Relaxed structures from a DFT study of atomic Cl adsorbed on Si-terminated C54-TiSi2(111) precovered with 3.7 N(CH3)2 per nm²

They can include metastable forms and reference structures, such as a clean host or a free molecule. Learned potentials proposed many of the starting structures, and made any amorphous part.

A slab (C10ClH30N5Si48Ti24), relaxed in rev-vdW-DF2 with the first 30 atoms held:
118
Lattice="11.8869 0 0 -3.2621 11.4608 0 0 0 25" pbc="T T F"
Si 0.07 2.651 6
Si 6.014 2.651 6
Si 2.945 6.471 6
Si 8.889 6.471 6
Si -0.123 10.292 6
Si 5.82 10.292 6
Si 3.042 1.896 6.934
Si 8.986 1.896 6.934
Si -0.026 5.716 6.934
Si 5.917 5.716 6.934
Si 2.849 9.536 6.934
Si 8.792 9.536 6.934
Ti 5.072 0.384 7.256
Ti 11.016 0.384 7.256
Ti 2.004 4.204 7.256
Ti 7.947 4.204 7.256
Ti -1.065 8.024 7.256
Ti 4.879 8.024 7.256
Ti -0.968 3.448 8.19
Ti 4.975 3.448 8.19
Ti 1.907 7.269 8.19
Ti 7.85 7.269 8.19
Ti -1.162 11.089 8.19
Ti 4.782 11.089 8.19
Si 1.062 1.936 8.512
Si 7.005 1.936 8.512
Si 3.937 5.757 8.512
Si 9.88 5.757 8.512
Si 0.868 9.577 8.512
Si 6.812 9.577 8.512
Si 9.927 1.204 9.446
Si 0.916 5.029 9.447
Si -2.151 8.84 9.45
Si 3.797 8.852 9.447
Si 3.987 1.196 9.454
Si 6.859 5.019 9.454
Si 2.929 3.447 9.709
Si 8.866 3.459 9.741
Si -0.151 7.282 9.731
Si 5.807 7.276 9.715
Si 2.733 11.099 9.744
Si 8.677 11.095 9.718
Si 2.831 6.518 10.54
Si -0.05 2.692 10.574
Si 5.904 2.734 10.565
Si 8.772 6.544 10.569
Si 5.713 10.342 10.585
Si -0.234 10.366 10.576
Ti 7.934 1.184 11.119
Ti -1.081 4.989 11.11
Ti 4.86 5.022 11.141
Ti 1.81 8.81 11.13
Ti 7.756 8.841 11.136
Ti 1.994 1.205 11.154
Ti 10.895 0.373 11.888
Ti 1.912 4.211 11.867
Ti 4.771 8.028 11.877
Ti 4.994 0.369 12.011
Ti 7.849 4.205 12.004
Ti -1.161 8.019 12.001
Si 3.938 2.737 12.199
Si 9.92 2.69 12.203
Si 0.875 6.497 12.155
Si 6.819 6.583 12.215
Si 3.816 10.336 12.203
Si -2.197 10.392 12.229
Si 6.251 2.368 12.911
Si 9.142 6.179 12.918
Si 0.126 9.999 12.925
Si 0.307 2.492 13.12
Si 3.116 6.4 13.063
Si 6.09 10.139 13.177
N 7.019 3.489 14.102
N -1.862 7.212 14.112
N 0.985 11.052 14.12
H 5.391 4.853 14.212
H 2.667 0.994 14.32
H 8.448 8.61 14.347
H -0.406 5.683 14.422
H 8.507 2.036 14.522
H 2.43 9.524 14.462
H 2.393 3.482 14.748
C 3.455 0.533 14.929
N 0.484 2.588 14.865
C 6.16 4.418 14.859
C 9.244 8.144 14.94
H 4.572 8.476 14.88
N 6.172 9.834 14.899
C 7.977 2.856 15.026
C -0.874 6.516 14.965
C 1.959 10.361 14.993
H 7.85 11.06 15.197
H 4.112 1.327 15.322
H 10.491 1.782 15.319
H 6.772 5.24 15.271
Cl 3.08 6.32 15.278
H -0.078 7.216 15.272
H -1.981 8.936 15.333
H 2.749 11.068 15.302
H 8.717 3.601 15.362
C 1.599 3.281 15.484
C 5.299 8.903 15.581
H 5.661 3.895 15.697
H 2.983 0.011 15.784
C -0.559 2.282 15.819
H 8.787 7.612 15.797
C 7.102 10.504 15.782
H 7.452 2.45 15.913
H 1.292 4.255 15.908
H -1.367 6.116 15.872
H 1.457 9.967 15.895
H 5.868 8.06 16.021
H 2.027 2.676 16.307
H 10.95 3.202 16.31
H 4.74 9.396 16.402
H 7.633 9.774 16.424
H 6.584 11.213 16.458
H -0.18 1.615 16.618

A slab (C10ClH30N5Si48Ti24), relaxed in rev-vdW-DF2 with the first 30 atoms held:
118
Lattice="11.8869 0 0 -3.2621 11.4608 0 0 0 25" pbc="T T F"
Si 0.07 2.651 6
Si 6.014 2.651 6
Si 2.945 6.471 6
Si 8.889 6.471 6
Si -0.123 10.292 6
Si 5.82 10.292 6
Si 3.042 1.896 6.934
Si 8.986 1.896 6.934
Si -0.026 5.716 6.934
Si 5.917 5.716 6.934
Si 2.849 9.536 6.934
Si 8.792 9.536 6.934
Ti 5.072 0.384 7.256
Ti 11.016 0.384 7.256
Ti 2.004 4.204 7.256
Ti 7.947 4.204 7.256
Ti -1.065 8.024 7.256
Ti 4.879 8.024 7.256
Ti -0.968 3.448 8.19
Ti 4.975 3.448 8.19
Ti 1.907 7.269 8.19
Ti 7.85 7.269 8.19
Ti -1.162 11.089 8.19
Ti 4.782 11.089 8.19
Si 1.062 1.936 8.512
Si 7.005 1.936 8.512
Si 3.937 5.757 8.512
Si 9.88 5.757 8.512
Si 0.868 9.577 8.512
Si 6.812 9.577 8.512
Si 3.957 1.229 9.429
Si 9.94 1.199 9.43
Si 0.919 5.017 9.442
Si 6.856 5.02 9.449
Si -2.138 8.856 9.446
Si 3.779 8.851 9.459
Si 8.869 3.442 9.686
Si 2.927 3.476 9.749
Si -0.147 7.264 9.693
Si 5.788 7.276 9.738
Si 2.683 11.121 9.713
Si 8.677 11.1 9.73
Si 8.776 6.501 10.524
Si -0.027 2.725 10.563
Si 5.908 2.656 10.641
Si 2.837 6.551 10.572
Si -0.225 10.359 10.581
Si 5.764 10.357 10.553
Ti 7.995 1.182 11.093
Ti -1.075 5.002 11.085
Ti 4.854 4.978 11.101
Ti 1.774 8.831 11.113
Ti 7.748 8.792 11.12
Ti 1.999 1.18 11.159
Ti 7.849 4.193 11.847
Ti -1.156 8.039 11.849
Ti 4.96 0.344 12.03
Ti 10.93 0.369 11.998
Ti 1.882 4.21 11.993
Ti 4.782 8.024 12.012
Si 6.746 6.481 12.143
Si -2.182 10.313 12.145
Si 3.763 10.351 12.127
Si 3.982 2.7 12.241
Si 9.868 2.734 12.199
Si 0.869 6.569 12.173
Si 0.29 2.365 12.915
Si 3.205 6.153 12.914
Si 9.054 6.393 12.878
Si 6.082 10.021 12.921
Si 0.039 10.085 13.184
Si 6.093 3.04 13.3
N 0.998 3.541 14.093
N 4.022 7.237 14.109
N 6.956 11.071 14.118
H -0.67 4.859 14.156
H 8.711 1.095 14.334
H 2.391 8.594 14.289
Cl 2.845 11.449 14.264
H 8.393 9.529 14.445
H 5.547 5.793 14.492
H 2.551 2.18 14.556
H -0.71 7.81 14.697
H 8.125 4.099 14.831
C 0.11 4.465 14.819
C 9.473 0.585 14.935
C 3.172 8.138 14.909
N -0.082 9.81 14.918
C 1.967 2.971 15.043
N 6.217 3.223 15.034
C 5.016 6.607 15.003
C 7.936 10.374 14.979
H 0.699 5.313 15.208
H 10.175 1.34 15.331
H 5.751 7.363 15.328
H 3.787 8.945 15.338
H -3.148 11.075 15.271
H 3.667 0.319 15.435
H 2.657 3.762 15.385
H 4.453 2.221 15.543
C -0.552 8.563 15.486
C 7.424 3.78 15.62
H -0.374 3.948 15.67
H 2.693 7.58 15.737
H 8.974 0.083 15.785
H 1.45 2.543 15.925
H 4.515 6.19 15.899
H 7.442 9.995 15.893
C 0.107 10.841 15.915
C 5.304 2.707 16.03
H -1.513 8.695 16.026
H 7.196 4.664 16.249
H 0.183 8.153 16.209
H 7.937 3.034 16.26
H -0.831 11.018 16.483
H 0.895 10.569 16.645
H 5.8 1.957 16.676
H 4.922 3.518 16.683

A slab (C10ClH30N5Si48Ti24), relaxed in rev-vdW-DF2 with the first 30 atoms held:
118
Lattice="11.8869 0 0 -3.2621 11.4608 0 0 0 25" pbc="T T F"
Si 0.07 2.651 6
Si 6.014 2.651 6
Si 2.945 6.471 6
Si 8.889 6.471 6
Si -0.123 10.292 6
Si 5.82 10.292 6
Si 3.042 1.896 6.934
Si 8.986 1.896 6.934
Si -0.026 5.716 6.934
Si 5.917 5.716 6.934
Si 2.849 9.536 6.934
Si 8.792 9.536 6.934
Ti 5.072 0.384 7.256
Ti 11.016 0.384 7.256
Ti 2.004 4.204 7.256
Ti 7.947 4.204 7.256
Ti -1.065 8.024 7.256
Ti 4.879 8.024 7.256
Ti -0.968 3.448 8.19
Ti 4.975 3.448 8.19
Ti 1.907 7.269 8.19
Ti 7.85 7.269 8.19
Ti -1.162 11.089 8.19
Ti 4.782 11.089 8.19
Si 1.062 1.936 8.512
Si 7.005 1.936 8.512
Si 3.937 5.757 8.512
Si 9.88 5.757 8.512
Si 0.868 9.577 8.512
Si 6.812 9.577 8.512
Si 3.989 1.198 9.45
Si 0.912 5.029 9.448
Si 9.93 1.208 9.451
Si 6.86 5.018 9.454
Si -2.156 8.842 9.451
Si 3.796 8.856 9.452
Si 2.928 3.448 9.716
Si 8.868 3.458 9.743
Si -0.152 7.284 9.732
Si 5.803 7.275 9.712
Si 2.73 11.102 9.738
Si 8.678 11.099 9.724
Si 2.824 6.512 10.541
Si -0.041 2.697 10.578
Si 5.903 2.729 10.575
Si 8.778 6.546 10.564
Si 5.719 10.344 10.575
Si -0.235 10.359 10.57
Ti 2.007 1.195 11.139
Ti 7.935 1.179 11.125
Ti -1.084 4.996 11.116
Ti 4.862 5.019 11.142
Ti 1.798 8.803 11.117
Ti 7.749 8.836 11.153
Ti 10.89 0.376 11.899
Ti 1.889 4.201 11.879
Ti 4.773 8.022 11.88
Ti 5 0.377 12.011
Ti 7.867 4.211 12.005
Ti -1.158 8.034 11.999
Si 3.943 2.748 12.219
Si 9.938 2.692 12.2
Si 0.873 6.505 12.158
Si 6.818 6.572 12.191
Si 3.791 10.322 12.163
Si -2.198 10.406 12.225
Si 6.275 2.378 12.929
Si 9.13 6.221 12.924
Si 0.119 10.03 12.926
Si 0.361 2.443 13.138
Si 3.114 6.385 13.061
Si 6.062 10.12 13.175
N 7.072 3.508 14.105
N -1.879 7.265 14.118
N 1.039 11.038 14.119
H 5.42 4.841 14.24
H 8.454 8.703 14.35
H 2.784 1.045 14.391
H -0.433 5.729 14.442
H 2.45 9.46 14.409
H 8.638 2.131 14.497
H 5.766 7.73 14.719
N 0.613 2.261 14.859
C 6.213 4.428 14.874
C 9.24 8.217 14.94
N 6.034 9.813 14.912
H 11.528 0.41 15.007
C 3.572 0.539 14.963
C 8.068 2.912 15.017
H 1.731 4.04 14.973
C -0.896 6.569 14.978
C 2.005 10.299 14.961
H 4.274 1.3 15.346
H 6.82 5.264 15.264
Cl 3.084 6.296 15.272
H -0.096 7.266 15.28
H -1.971 8.998 15.329
H 2.814 10.981 15.275
H 9.349 0.389 15.419
H 8.775 3.69 15.355
C 5.691 8.523 15.48
C 1.319 3.264 15.631
C 0.077 1.184 15.657
H 5.744 3.905 15.727
H 3.115 0.021 15.828
H 8.775 7.697 15.799
H 7.572 2.47 15.902
H -1.392 6.179 15.887
H 4.66 8.508 15.878
H 1.503 9.9 15.862
C 5.915 10.875 15.889
H 2.16 2.82 16.199
H 0.873 0.707 16.264
H 6.376 8.266 16.313
H 4.904 10.886 16.347
H 11.185 1.54 16.36
H 0.651 3.761 16.364
H 6.644 10.751 16.714

A slab (C10ClH30N5Si48Ti24), relaxed in rev-vdW-DF2 with the first 30 atoms held:
118
Lattice="11.8869 0 0 -3.2621 11.4608 0 0 0 25" pbc="T T F"
Si 0.07 2.651 6
Si 6.014 2.651 6
Si 2.945 6.471 6
Si 8.889 6.471 6
Si -0.123 10.292 6
Si 5.82 10.292 6
Si 3.042 1.896 6.934
Si 8.986 1.896 6.934
Si -0.026 5.716 6.934
Si 5.917 5.716 6.934
Si 2.849 9.536 6.934
Si 8.792 9.536 6.934
Ti 5.072 0.384 7.256
Ti 11.016 0.384 7.256
Ti 2.004 4.204 7.256
Ti 7.947 4.204 7.256
Ti -1.065 8.024 7.256
Ti 4.879 8.024 7.256
Ti -0.968 3.448 8.19
Ti 4.975 3.448 8.19
Ti 1.907 7.269 8.19
Ti 7.85 7.269 8.19
Ti -1.162 11.089 8.19
Ti 4.782 11.089 8.19
Si 1.062 1.936 8.512
Si 7.005 1.936 8.512
Si 3.937 5.757 8.512
Si 9.88 5.757 8.512
Si 0.868 9.577 8.512
Si 6.812 9.577 8.512
Si 3.993 1.207 9.437
Si 9.923 1.199 9.435
Si 0.919 5.033 9.45
Si -2.159 8.838 9.445
Si 3.8 8.846 9.44
Si 6.854 5.019 9.456
Si 2.919 3.462 9.739
Si 8.863 3.456 9.737
Si -0.153 7.28 9.718
Si 5.807 7.274 9.715
Si 2.729 11.1 9.742
Si 8.669 11.102 9.694
Si 2.834 6.495 10.547
Si -0.005 2.737 10.6
Si 5.923 2.741 10.58
Si 8.762 6.547 10.587
Si 5.709 10.327 10.578
Si -0.214 10.351 10.564
Ti 2.014 1.182 11.086
Ti 7.943 1.164 11.118
Ti -1.097 5.012 11.102
Ti 1.813 8.784 11.096
Ti 7.737 8.843 11.112
Ti 4.848 5.013 11.16
Ti 10.892 0.333 11.877
Ti 4.786 8.027 11.876
Ti 4.988 0.345 12.027
Ti 1.898 4.225 11.989
Ti 7.874 4.197 12.024
Ti -1.196 8.029 11.963
Si 9.937 2.676 12.138
Si 0.857 6.518 12.135
Si 3.962 2.71 12.166
Si 6.823 6.562 12.204
Si 3.787 10.313 12.159
Si -2.164 10.377 12.153
Si 0.433 2.188 12.935
Si 6.295 2.317 12.928
Si 9.2 6.164 12.948
Si 0.186 9.904 12.901
Si 3.106 6.452 13.073
Si 6.018 10.234 13.197
N 1.057 3.444 14.096
N 7.068 3.451 14.112
N -2.046 7.463 14.063
H 7.949 8.441 14.112
H -0.787 4.489 14.229
H 5.409 4.778 14.244
N 1.055 10.858 14.156
H 2.596 9.397 14.352
H 2.63 0.604 14.503
H 8.624 2.051 14.509
H 2.974 2.64 14.518
H -0.117 6.708 14.564
C 8.83 8.29 14.745
C 0.009 4.115 14.885
C 6.197 4.36 14.882
N 6.048 10.147 14.947
C 2.091 10.166 14.95
C 8.05 2.832 15.027
C 2.126 3.078 15.049
C -0.963 7.217 15.033
H -2.625 9.278 14.982
C 3.481 0.194 15.058
H 10.637 0.31 15.106
H 4.767 8.484 15.065
H 6.795 5.195 15.286
Cl 2.991 6.478 15.309
H 2.844 10.898 15.292
H 8.752 3.602 15.39
H 0.464 4.947 15.439
H -0.6 8.19 15.407
H 4.071 1.019 15.492
H -0.436 3.411 15.616
H 2.473 3.991 15.553
H 5.723 3.824 15.726
H 8.513 7.804 15.688
C 5.365 9.131 15.72
H 1.752 2.366 15.811
H 1.639 9.675 15.831
C 6.838 11.057 15.753
H 7.537 2.381 15.898
H -1.324 6.626 15.897
H -0.167 11.03 15.887
H 6.082 8.483 16.264
H 7.587 10.515 16.365
H 9.459 0.171 16.452
H 4.689 9.579 16.476

A slab (C10H30N5Si48Ti24), relaxed in rev-vdW-DF2 with the first 30 atoms held:
117
Lattice="11.8869 0 0 -3.2621 11.4608 0 0 0 25" pbc="T T F"
Si 0.07 2.651 6
Si 6.014 2.651 6
Si 2.945 6.471 6
Si 8.889 6.471 6
Si -0.123 10.292 6
Si 5.82 10.292 6
Si 3.042 1.896 6.934
Si 8.986 1.896 6.934
Si -0.026 5.716 6.934
Si 5.917 5.716 6.934
Si 2.849 9.536 6.934
Si 8.792 9.536 6.934
Ti 5.072 0.384 7.256
Ti 11.016 0.384 7.256
Ti 2.004 4.204 7.256
Ti 7.947 4.204 7.256
Ti -1.065 8.024 7.256
Ti 4.879 8.024 7.256
Ti -0.968 3.448 8.19
Ti 4.975 3.448 8.19
Ti 1.907 7.269 8.19
Ti 7.85 7.269 8.19
Ti -1.162 11.089 8.19
Ti 4.782 11.089 8.19
Si 1.062 1.936 8.512
Si 7.005 1.936 8.512
Si 3.937 5.757 8.512
Si 9.88 5.757 8.512
Si 0.868 9.577 8.512
Si 6.812 9.577 8.512
Si 9.925 1.203 9.446
Si 6.865 5.018 9.445
Si 3.806 8.853 9.45
Si 3.984 1.194 9.453
Si 0.917 5.029 9.454
Si -2.152 8.842 9.453
Si 2.925 3.445 9.703
Si 8.867 3.459 9.742
Si -0.156 7.279 9.735
Si 5.803 7.273 9.71
Si 2.73 11.097 9.741
Si 8.672 11.099 9.723
Si 2.846 6.522 10.539
Si -0.054 2.687 10.576
Si 5.908 2.724 10.561
Si 8.77 6.545 10.564
Si 5.713 10.343 10.588
Si -0.244 10.367 10.57
Ti 7.933 1.183 11.121
Ti -1.089 4.984 11.113
Ti 4.872 5.006 11.095
Ti 1.801 8.816 11.126
Ti 7.745 8.837 11.136
Ti 1.992 1.209 11.151
Ti 10.885 0.372 11.902
Ti 1.905 4.207 11.869
Ti 4.792 8.054 11.874
Ti 4.99 0.374 12.007
Ti 7.843 4.207 12.001
Ti -1.168 8.031 12.002
Si 0.813 6.495 12.144
Si 3.943 2.744 12.187
Si 9.911 2.689 12.204
Si 6.807 6.576 12.207
Si 3.803 10.339 12.195
Si -2.207 10.401 12.235
Si 6.254 2.366 12.914
Si 9.13 6.188 12.911
Si 3.127 6.392 12.899
Si 0.119 10.016 12.92
Si 0.3 2.528 13.126
Si 6.076 10.121 13.192
N 7.017 3.491 14.111
N -1.9 7.234 14.119
N 0.965 11.075 14.123
H 5.383 4.848 14.225
H 2.637 1.009 14.313
H 8.4 8.627 14.331
H -0.445 5.714 14.448
H 8.523 2.055 14.523
H 2.433 9.573 14.467
H 2.384 3.647 14.669
C 3.423 0.55 14.925
N 0.51 2.698 14.868
C 6.16 4.418 14.87
C 9.193 8.167 14.933
H 4.6 8.328 14.862
N 6.107 9.796 14.92
C 7.988 2.869 15.03
C -0.926 6.542 14.987
C 1.946 10.402 14.998
H 4.074 1.349 15.322
H 6.772 5.245 15.272
H -0.142 7.25 15.31
H -2.04 8.966 15.327
H 2.725 11.121 15.309
H 7.716 11.096 15.255
H 10.571 1.813 15.382
C 1.612 3.456 15.433
H 8.723 3.623 15.359
C 5.267 8.823 15.586
H 5.675 3.894 15.716
H 2.948 0.026 15.778
H 1.28 4.438 15.828
H 8.731 7.638 15.789
C 6.979 10.513 15.826
C -0.479 2.334 15.86
H 7.474 2.458 15.921
H -1.432 6.136 15.885
H 1.446 10.003 15.901
H 5.875 8.034 16.075
H 2.082 2.902 16.269
H -0.875 3.229 16.382
H 4.642 9.296 16.371
H 7.528 9.814 16.487
H 6.414 11.207 16.483
H -0.046 1.666 16.631
